Relaxed surfaces of PuPd2Si2 (I4/mmm)

Miller indices refer to the conventional cell with roughly a = 4.1 Å, c = 10.1 Å. A slab's termination, or an adsorbate's site, needn't be the most stable one. Unless it was free, the lattice is the bulk crystal's, which may come from another functional.

A (103) slab (8 Pd, 4 Pu and 8 Si atoms, net moment 0.1 μB), relaxed in r2SCAN:
20
Lattice="4.1246 0 0 -2.0623 8.0167 0 0 0 24.4121" pbc="T T F"
Pd 2.062 7.822 7.89
Si 2.062 5.381 7.971
Pu 0 3.12 8.314
Si 2.062 0.789 8.567
Pd 0 6.242 8.918
Pd 2.062 4.685 10.281
Si 2.062 2.199 10.474
Pu 2.062 7.918 10.888
Si 0 5.544 11.302
Pd 0 3.069 11.55
Pd 2.063 1.493 12.863
Si 0 7.041 13.105
Pu 2.062 4.664 13.523
Si 0 2.356 13.937
Pd 2.062 7.888 14.127
Pd 0 6.344 15.497
Si 0 3.765 15.845
Pu 2.062 1.432 16.113
Si 2.062 7.197 16.444
Pd 2.062 4.753 16.51

A (112) slab (20 Pd, 10 Pu and 20 Si atoms), relaxed in r2SCAN:
50
Lattice="8.2777 0 0 -0.0326 8.2426 0 0 0 26.5272" pbc="T T F"
Si 1.741 1.737 7.692
Si 5.863 5.858 7.692
Pu 7.213 3.041 8.19
Pu 3.058 7.162 8.19
Pd 4.05 2.031 8.313
Pd 2.064 4.04 8.291
Pd 8.172 6.152 8.313
Pd 6.186 8.162 8.291
Si 0.309 0.287 8.774
Si 4.432 4.409 8.774
Si 4.892 0.714 10.136
Si 0.737 4.835 10.136
Pd 5.216 3.094 10.729
Pd 1.061 7.215 10.729
Pd 7.254 1.021 10.754
Pu 2.098 2.055 10.756
Pd 3.099 5.142 10.754
Pu 6.221 6.177 10.756
Si 7.59 3.41 11.313
Si 3.435 7.532 11.313
Si 3.863 3.81 12.681
Si 7.985 7.931 12.681
Pu 5.228 1.033 13.264
Pd 0.069 2.078 13.25
Pd 6.231 4.109 13.277
Pu 1.072 5.154 13.264
Pd 4.192 6.199 13.25
Pd 2.076 8.23 13.277
Si 2.437 2.377 13.846
Si 6.56 6.499 13.846
Si 6.988 2.777 15.214
Si 2.833 6.898 15.214
Pu 0.079 0.01 15.771
Pd 3.201 1.045 15.773
Pd 1.084 3.093 15.798
Pu 4.202 4.132 15.771
Pd 7.323 5.166 15.773
Pd 5.206 7.214 15.798
Si 5.563 1.352 16.391
Si 1.408 5.473 16.391
Si 1.868 1.778 17.753
Si 5.99 5.899 17.753
Pd 6.405 0.035 18.215
Pd 4.236 2.146 18.236
Pd 2.25 4.156 18.215
Pd 0.081 6.268 18.236
Pu 7.364 3.146 18.338
Pu 3.209 7.267 18.338
Si 0.437 0.329 18.835
Si 4.559 4.45 18.835

A (101) slab (16 Pd, 8 Pu and 16 Si atoms, net moment 0.7 μB), relaxed in r2SCAN:
40
Lattice="5.8239 0 0 2.9211 7.7146 0 0 0 30.6034" pbc="T T F"
Pu 5.708 0.037 7.834
Pd 4.321 2.787 8.82
Pd 5.754 6.647 8.777
Si 2.48 1.284 8.951
Si 3.908 5.135 9.012
Si 6.321 2.045 9.994
Si 7.738 5.867 10.002
Pd 4.388 0.544 10.51
Pd 5.86 4.403 10.492
Pu 2.927 3.296 11.453
Pu 4.406 7.161 11.485
Pd 5.852 2.196 12.402
Pd 7.311 6.058 12.411
Si 5.425 4.559 12.933
Si 3.952 0.716 12.955
Si 1.934 1.479 13.833
Si 3.401 5.324 13.818
Pd 1.495 3.845 14.349
Pd 2.958 7.703 14.333
Pu 4.411 2.745 15.297
Pu 5.869 6.594 15.306
Pd 1.498 1.635 16.27
Pd 2.961 5.494 16.254
Si 5.424 0.145 16.77
Si 6.879 4.015 16.786
Si 3.407 0.908 17.648
Si 4.855 4.779 17.67
Pd 2.969 3.28 18.192
Pd 4.428 7.142 18.201
Pu 5.873 2.178 19.119
Pu 7.352 6.042 19.15
Pd 2.971 1.08 20.094
Pd 4.419 4.936 20.111
Si 2.542 3.471 20.601
Si 3.959 7.294 20.61
Si 6.372 4.204 21.592
Si 4.879 0.34 21.652
Pd 4.525 2.691 21.827
Pd 5.959 6.551 21.783
Pu 1.651 1.587 22.769
